Relaxed structures: Fd-3m TiW(111) [bcc (111)] on P-6m2 InSe(0001)

3 cells of TiW(111) on 4 of InSe(0001), with [11-2] along [11-20]; the film is strained by +3.7% and +3.7% in the plane and −3.8% along its normal. The learned potential PET-MAD placed the film on the substrate, for up to three pairs of terminations. DFT then relaxed up to 6 Å on each side of the interface, with the rest of the substrate held and the rest of the film rigid, and the same atoms of each slab alone.

The interface (32 In, 32 Se, 24 Ti and 24 W atoms), relaxed in r2SCAN+rVV10:
112
Lattice="8.0519 0 0 -4.026 6.9732 0 0 0 60.48" pbc="T T F"
Se 0.005 0.007 7.774
Se 4.031 0.007 7.774
Se -2.008 3.493 7.774
Se 2.018 3.493 7.774
In 0.005 2.331 9.045
In 4.031 2.331 9.045
In -2.008 5.817 9.045
In 2.018 5.817 9.045
In 0 2.324 11.835
In 4.026 2.324 11.835
In -2.013 5.811 11.835
In 2.013 5.811 11.835
Se 0 0 13.102
Se 4.026 0 13.102
Se -2.013 3.487 13.102
Se 2.013 3.487 13.102
Se 2.013 1.162 16.224
Se 6.039 1.162 16.224
Se 0 4.649 16.224
Se 4.026 4.649 16.224
In 0 0 17.492
In 4.026 0 17.492
In -2.013 3.487 17.492
In 2.013 3.487 17.492
In 0 0 20.28
In 4.026 0 20.28
In -2.013 3.487 20.28
In 2.013 3.487 20.28
Se 2.013 1.162 21.548
Se 6.039 1.162 21.548
Se 0 4.649 21.548
Se 4.026 4.649 21.548
Se 0 0 24.67
Se 4.026 0 24.67
Se -2.013 3.487 24.67
Se 2.013 3.487 24.67
In 0 2.324 25.937
In 4.026 2.324 25.937
In -2.013 5.811 25.937
In 2.013 5.811 25.937
In 0 2.324 28.725
In 4.026 2.324 28.725
In -2.013 5.811 28.725
In 2.013 5.811 28.725
Se 0 0 29.993
Se 4.026 0 29.993
Se -2.013 3.487 29.993
Se 2.013 3.487 29.993
Se 2.013 1.162 33.114
Se 6.039 1.162 33.114
Se 0 4.649 33.114
Se 4.026 4.649 33.114
In 1.995 3.488 34.241
In 4.007 6.952 34.435
In 4.009 0.005 34.475
In 6.039 3.48 34.505
In -2.16 6.34 36.595
In 5.922 0.081 36.821
In 2.606 3.299 36.914
In -1.877 3.359 37.6
Se 0.51 4.84 38.353
Se 0.933 1.383 38.473
Se 4.134 1.215 39.135
Se 3.754 5.41 39.091
Ti -1.71 5.958 39.467
Ti 6.628 1.119 39.62
Ti 2.419 3.339 39.661
Ti 5.148 3.479 40.443
Ti 1.069 5.827 40.591
Ti 1.074 1.211 40.934
W -0.36 3.531 41.518
W 3.772 1.166 41.589
W 3.736 5.796 41.562
W 6.443 1.159 42.343
W 2.405 3.48 42.349
W -1.632 5.805 42.287
Ti 5.108 3.474 43.216
Ti 1.03 5.802 43.244
Ti 1.046 1.122 43.368
Ti -0.289 3.484 44.085
Ti 3.762 1.147 44.174
Ti 3.723 5.757 44.152
W 6.428 1.151 45.003
W 2.402 3.475 45.003
W -1.624 5.799 45.003
W 1.06 1.151 45.884
W 5.087 3.476 45.884
W 1.061 5.8 45.884
Ti 3.744 1.152 46.759
Ti -0.282 3.476 46.759
Ti 3.744 5.801 46.759
Ti 6.427 1.153 47.65
Ti 2.401 3.477 47.65
Ti -1.625 5.801 47.65
W 1.061 1.151 48.528
W 5.087 3.475 48.528
W 1.061 5.799 48.528
W 3.745 1.151 49.399
W -0.281 3.475 49.399
W 3.745 5.799 49.399
Ti 6.429 1.152 50.274
Ti 2.403 3.476 50.274
Ti -1.623 5.801 50.274
Ti 1.063 1.151 51.296
Ti 5.089 3.476 51.296
Ti 1.063 5.8 51.296
W 3.747 1.15 51.96
W -0.279 3.474 51.96
W 3.747 5.799 51.96
W 6.423 1.152 52.68
W 2.397 3.476 52.68
W -1.629 5.801 52.68

The strained slab of Fd-3m TiW(111) [bcc (111)] alone (24 Ti and 24 W atoms), relaxed in r2SCAN+rVV10:
48
Lattice="8.0519 0 0 -4.026 6.9732 0 0 0 25.92" pbc="T T F"
Ti 6.163 0.705 6.571
Ti 2.952 3.476 6.564
Ti -1.909 6.283 6.564
Ti 0.94 1.394 7.42
Ti 5.346 3.5 7.421
Ti 0.917 5.567 7.377
W 3.743 1.161 8.093
W 3.742 5.811 8.092
W -0.277 3.496 8.391
W 6.428 1.165 9.06
W 2.393 3.484 9.064
W -1.624 5.803 9.064
Ti 1.08 1.122 9.992
Ti 5.039 3.484 9.993
Ti 1.08 5.847 9.973
Ti 3.751 1.159 10.774
Ti 3.736 5.816 10.774
Ti -0.277 3.496 10.909
W 6.431 1.17 11.708
W 2.405 3.494 11.708
W -1.621 5.819 11.708
W 1.063 1.171 12.589
W 5.089 3.495 12.589
W 1.063 5.819 12.589
Ti 3.747 1.171 13.464
Ti -0.279 3.495 13.464
Ti 3.747 5.82 13.464
Ti 6.43 1.172 14.355
Ti 2.404 3.496 14.355
Ti -1.622 5.821 14.355
W 1.063 1.17 15.233
W 5.089 3.494 15.233
W 1.063 5.819 15.233
W 3.748 1.17 16.104
W -0.278 3.494 16.104
W 3.748 5.819 16.104
Ti 6.432 1.171 16.979
Ti 2.406 3.496 16.979
Ti -1.62 5.82 16.979
Ti 1.066 1.171 18.001
Ti 5.092 3.495 18.001
Ti 1.066 5.82 18.001
W 3.75 1.169 18.665
W -0.276 3.494 18.665
W 3.75 5.818 18.665
W 6.426 1.171 19.385
W 2.4 3.495 19.385
W -1.626 5.82 19.385

The interface (32 In, 32 Se, 24 Ti and 24 W atoms), relaxed in r2SCAN+rVV10:
112
Lattice="8.0519 0 0 -4.026 6.9732 0 0 0 60.48" pbc="T T F"
Se 0.005 0.007 7.702
Se 4.031 0.007 7.702
Se -2.008 3.493 7.702
Se 2.018 3.493 7.702
In 0.005 2.331 8.973
In 4.031 2.331 8.973
In -2.008 5.817 8.973
In 2.018 5.817 8.973
In 0 2.324 11.763
In 4.026 2.324 11.763
In -2.013 5.811 11.763
In 2.013 5.811 11.763
Se 0 0 13.031
Se 4.026 0 13.031
Se -2.013 3.487 13.031
Se 2.013 3.487 13.031
Se 2.013 1.162 16.152
Se 6.039 1.162 16.152
Se 0 4.649 16.152
Se 4.026 4.649 16.152
In 0 0 17.42
In 4.026 0 17.42
In -2.013 3.487 17.42
In 2.013 3.487 17.42
In 0 0 20.208
In 4.026 0 20.208
In -2.013 3.487 20.208
In 2.013 3.487 20.208
Se 2.013 1.162 21.476
Se 6.039 1.162 21.476
Se 0 4.649 21.476
Se 4.026 4.649 21.476
Se 0 0 24.598
Se 4.026 0 24.598
Se -2.013 3.487 24.598
Se 2.013 3.487 24.598
In 0 2.324 25.865
In 4.026 2.324 25.865
In -2.013 5.811 25.865
In 2.013 5.811 25.865
In 0 2.324 28.653
In 4.026 2.324 28.653
In -2.013 5.811 28.653
In 2.013 5.811 28.653
Se 0 0 29.921
Se 4.026 0 29.921
Se -2.013 3.487 29.921
Se 2.013 3.487 29.921
Se 2.013 1.162 33.043
Se 6.039 1.162 33.043
Se 0 4.649 33.043
Se 4.026 4.649 33.043
In 4.014 0.009 34.155
In 6.028 3.447 34.4
In 1.992 3.488 34.371
In 4.017 6.953 34.445
In 3.881 3.752 36.554
In -0.095 2.929 36.7
In 0.484 6.855 36.848
In -3.803 6.727 37.624
Se -1.442 5.119 38.286
Se 2.81 1.716 38.385
Se 6.053 1.841 39.001
Se 1.875 4.846 38.963
Ti 4.293 4.206 39.439
Ti 0.446 2.018 39.583
Ti 0.297 6.735 39.574
W 3.046 6.671 40.477
W -1.113 4.253 40.665
W 2.931 1.917 40.857
W 1.571 4.278 41.436
W -2.475 6.569 41.418
W 5.649 1.958 41.506
Ti 4.266 4.259 42.21
Ti 0.231 6.611 42.242
Ti 0.284 1.943 42.269
Ti 2.929 6.571 43.145
Ti -1.105 4.251 43.216
Ti 2.931 1.924 43.33
W 5.63 1.927 44.106
W 1.589 4.284 44.087
W -2.461 6.56 44.053
W 0.239 1.916 44.946
W 4.265 4.24 44.946
W 0.239 6.564 44.946
Ti 2.922 1.916 45.82
Ti -1.103 4.24 45.82
Ti 2.923 6.565 45.82
Ti 5.606 1.917 46.711
Ti 1.58 4.241 46.711
Ti -2.446 6.566 46.711
W 0.239 1.915 47.588
W 4.265 4.239 47.588
W 0.239 6.564 47.588
W 2.923 1.915 48.471
W -1.103 4.24 48.471
W 2.923 6.564 48.471
Ti 5.607 1.916 49.324
Ti 1.581 4.24 49.324
Ti -2.445 6.565 49.324
Ti 0.239 1.918 50.244
Ti 4.265 4.243 50.244
Ti 0.239 6.567 50.244
W 2.925 1.914 51.163
W -1.101 4.239 51.163
W 2.925 6.563 51.163
W 5.611 1.91 51.822
W 1.585 4.234 51.822
W -2.441 6.559 51.822
Ti 0.238 1.92 52.772
Ti 4.264 4.244 52.772
Ti 0.238 6.569 52.772

The strained slab of Fd-3m TiW(111) [bcc (111)] alone (24 Ti and 24 W atoms), relaxed in r2SCAN+rVV10:
48
Lattice="8.0519 0 0 -4.026 6.9732 0 0 0 26.88" pbc="T T F"
Ti 0.253 2.006 6.997
Ti 4.269 4.236 6.992
Ti 0.333 6.595 6.997
W 2.957 1.948 7.939
W -1.075 4.287 7.936
W 2.97 6.602 7.935
W 5.64 1.947 8.576
W 1.612 4.273 8.575
W -2.416 6.593 8.58
Ti 4.3 4.277 9.449
Ti 0.273 1.945 9.451
Ti 0.267 6.599 9.451
Ti 2.954 1.948 10.388
Ti -1.07 4.266 10.388
Ti 2.949 6.593 10.388
W 5.639 1.95 11.246
W 1.614 4.274 11.246
W -2.412 6.599 11.249
W 0.256 1.922 12.12
W 4.282 4.246 12.12
W 0.256 6.571 12.12
Ti 2.939 1.922 12.995
Ti -1.087 4.247 12.995
Ti 2.939 6.571 12.995
Ti 5.622 1.923 13.886
Ti 1.596 4.248 13.886
Ti -2.43 6.572 13.886
W 0.255 1.921 14.762
W 4.282 4.246 14.762
W 0.256 6.57 14.762
W 2.939 1.922 15.646
W -1.087 4.246 15.646
W 2.939 6.57 15.646
Ti 5.624 1.922 16.498
Ti 1.598 4.247 16.498
Ti -2.428 6.571 16.498
Ti 0.255 1.925 17.418
Ti 4.282 4.249 17.418
Ti 0.255 6.573 17.418
W 2.942 1.921 18.337
W -1.084 4.245 18.337
W 2.942 6.569 18.337
W 5.628 1.916 18.996
W 1.602 4.241 18.996
W -2.424 6.565 18.996
Ti 0.255 1.926 19.947
Ti 4.281 4.25 19.947
Ti 0.255 6.575 19.947

The interface (32 In, 32 Se, 24 Ti and 24 W atoms), relaxed in r2SCAN+rVV10:
112
Lattice="8.0519 0 0 -4.026 6.9732 0 0 0 60.48" pbc="T T F"
Se 0.005 0.007 7.582
Se 4.031 0.007 7.582
Se -2.008 3.493 7.582
Se 2.018 3.493 7.582
In 0.005 2.331 8.854
In 4.031 2.331 8.854
In -2.008 5.817 8.854
In 2.018 5.817 8.854
In 0 2.324 11.643
In 4.026 2.324 11.643
In -2.013 5.811 11.643
In 2.013 5.811 11.643
Se 0 0 12.911
Se 4.026 0 12.911
Se -2.013 3.487 12.911
Se 2.013 3.487 12.911
Se 2.013 1.162 16.033
Se 6.039 1.162 16.033
Se 0 4.649 16.033
Se 4.026 4.649 16.033
In 0 0 17.301
In 4.026 0 17.301
In -2.013 3.487 17.301
In 2.013 3.487 17.301
In 0 0 20.088
In 4.026 0 20.088
In -2.013 3.487 20.088
In 2.013 3.487 20.088
Se 2.013 1.162 21.357
Se 6.039 1.162 21.357
Se 0 4.649 21.357
Se 4.026 4.649 21.357
Se 0 0 24.478
Se 4.026 0 24.478
Se -2.013 3.487 24.478
Se 2.013 3.487 24.478
In 0 2.324 25.746
In 4.026 2.324 25.746
In -2.013 5.811 25.746
In 2.013 5.811 25.746
In 0 2.324 28.534
In 4.026 2.324 28.534
In -2.013 5.811 28.534
In 2.013 5.811 28.534
Se 0 0 29.802
Se 4.026 0 29.802
Se -2.013 3.487 29.802
Se 2.013 3.487 29.802
Se 2.013 1.162 32.923
Se 6.039 1.162 32.923
Se 0 4.649 32.923
Se 4.026 4.649 32.923
In 6.034 3.472 34.053
In -0.035 6.97 34.191
In 0.045 0.028 34.299
In 1.97 3.504 34.258
In 2.725 2.508 36.839
In -1.712 3.621 36.839
In 0.602 6.968 36.968
In 7.61 0.565 37.127
Se 3.999 4.841 37.619
Se 0.336 4.13 38.623
Se 2.054 0.257 38.949
Se 5.463 1.905 39.2
W 0.156 1.729 39.896
W 0.331 6.441 39.873
W 4.206 4.161 40.048
W -1.229 4.061 40.739
W 2.886 6.48 40.708
W 3.01 1.859 40.764
Ti 1.57 4.114 41.338
Ti -2.482 6.406 41.389
Ti 5.614 1.795 41.698
Ti 0.25 1.797 42.411
Ti 0.215 6.408 42.413
Ti 4.228 4.138 42.551
W 2.897 1.786 43.328
W -1.128 4.121 43.322
W 2.889 6.437 43.327
W 5.567 1.783 44.249
W 1.535 4.118 44.164
W -2.485 6.437 44.174
Ti 0.194 1.784 45.076
Ti 4.22 4.109 45.076
Ti 0.193 6.433 45.076
Ti 2.877 1.785 45.967
Ti -1.149 4.11 45.967
Ti 2.877 6.434 45.967
W 5.562 1.783 46.843
W 1.536 4.108 46.843
W -2.49 6.432 46.843
W 0.194 1.784 47.724
W 4.22 4.108 47.724
W 0.194 6.433 47.724
Ti 2.879 1.785 48.606
Ti -1.147 4.11 48.606
Ti 2.879 6.434 48.606
Ti 5.565 1.785 49.462
Ti 1.539 4.109 49.462
Ti -2.487 6.434 49.462
W 0.198 1.785 50.391
W 4.224 4.11 50.391
W 0.198 6.434 50.391
W 2.885 1.786 51.311
W -1.141 4.11 51.311
W 2.885 6.435 51.311
Ti 5.57 1.789 52.002
Ti 1.544 4.114 52.002
Ti -2.482 6.438 52.002
Ti 0.2 1.79 52.886
Ti 4.226 4.114 52.886
Ti 0.2 6.439 52.886

The strained slab of Fd-3m TiW(111) [bcc (111)] alone (24 Ti and 24 W atoms), relaxed in r2SCAN+rVV10:
48
Lattice="8.0519 0 0 -4.026 6.9732 0 0 0 25.92" pbc="T T F"
W 0.217 1.778 6.594
W 4.243 4.102 6.594
W 0.217 6.427 6.594
W 2.905 1.781 7.295
W -1.121 4.105 7.295
W 2.905 6.43 7.295
Ti 5.589 1.779 7.933
Ti 1.563 4.104 7.933
Ti -2.462 6.428 7.933
Ti 0.228 1.793 8.965
Ti 4.254 4.117 8.964
Ti 0.228 6.442 8.965
W 2.92 1.806 9.847
W -1.106 4.13 9.847
W 2.92 6.454 9.847
W 5.604 1.806 10.676
W 1.578 4.131 10.676
W -2.448 6.455 10.676
Ti 0.24 1.815 11.569
Ti 4.266 4.139 11.569
Ti 0.24 6.464 11.569
Ti 2.924 1.816 12.46
Ti -1.102 4.14 12.46
Ti 2.924 6.465 12.46
W 5.609 1.814 13.337
W 1.583 4.138 13.337
W -2.443 6.463 13.337
W 0.241 1.815 14.218
W 4.267 4.139 14.218
W 0.241 6.463 14.218
Ti 2.926 1.816 15.1
Ti -1.1 4.14 15.1
Ti 2.926 6.465 15.1
Ti 5.612 1.816 15.955
Ti 1.586 4.14 15.955
Ti -2.44 6.464 15.955
W 0.245 1.816 16.885
W 4.271 4.141 16.885
W 0.245 6.465 16.885
W 2.932 1.817 17.805
W -1.094 4.141 17.805
W 2.932 6.465 17.805
Ti 5.617 1.82 18.496
Ti 1.591 4.145 18.496
Ti -2.435 6.469 18.496
Ti 0.247 1.821 19.379
Ti 4.273 4.145 19.379
Ti 0.247 6.47 19.379
